Relaxed surfaces of TlAsO3 (R-3)

Miller indices refer to the conventional cell with roughly a = 5.0 Å, c = 22.8 Å. A slab's termination, or an adsorbate's site, needn't be the most stable one. Unless it was free, the lattice is the bulk crystal's, which may come from another functional.

A (0001) slab (4 As, 12 O and 4 Tl atoms), relaxed in r2SCAN+rVV10:
20
Lattice="4.9366 0 0 -2.4683 4.2752 0 0 0 27.5055" pbc="T T F"
Tl 0 0 7.377
O 1.898 0 9.002
O -0.949 1.644 9.002
O 1.519 2.632 9.002
As 2.468 1.425 10.033
As 0 2.85 10.033
O 3.036 0 11.065
O 0.951 1.646 11.065
O -1.518 2.629 11.065
Tl 0 0 12.682
Tl 0 2.85 14.824
O 1.518 0.221 16.441
O 3.986 1.204 16.441
O 1.901 2.85 16.441
As 0 0 17.472
As 2.468 1.425 17.472
O 3.417 0.218 18.504
O 0.949 1.207 18.504
O 3.039 2.85 18.504
Tl 0 2.85 20.128

A (0001) slab (6 As, 18 O and 6 Tl atoms), relaxed in r2SCAN+rVV10 with the first 10 atoms held:
30
Lattice="4.9366 0 0 -2.4683 4.2752 0 0 0 35.2397" pbc="T T F"
Tl 0 2.85 14.934
O 1.521 0.216 16.571
O 3.989 1.209 16.571
O 1.895 2.85 16.571
As 0 0 17.62
As 2.468 1.425 17.62
O 3.416 0.216 18.668
O 0.947 1.209 18.668
O 3.042 2.85 18.668
Tl 0 2.85 20.306
Tl 0 0 7.493
O 1.898 0 9.117
O -0.949 1.644 9.117
O 1.519 2.632 9.117
As 2.468 1.425 10.148
As 0 2.85 10.148
O 3.036 0 11.18
O 0.951 1.646 11.18
O -1.518 2.629 11.18
Tl 0 0 12.796
Tl 2.468 1.425 22.443
O -0.568 1.425 24.06
O 1.518 3.071 24.06
O -0.951 4.055 24.06
As 0 0 25.092
As 0 2.85 25.092
O 0.57 1.425 26.123
O -1.519 3.069 26.123
O 0.949 4.057 26.123
Tl 2.468 1.425 27.747
